Relaxed crystal structures

Er2FeCo2 (Cmce), relaxed in r2SCAN:
{"group": "Cmce", "cell": {"a": 5.337, "b": 9.232, "c": 7.032}, "sites": [["Er", "8f", 0, 0.1656, 0.4042], ["Fe", "4a", 0, 0, 0], ["Co", "8e", 0.25, 0.4186, 0.25]]}
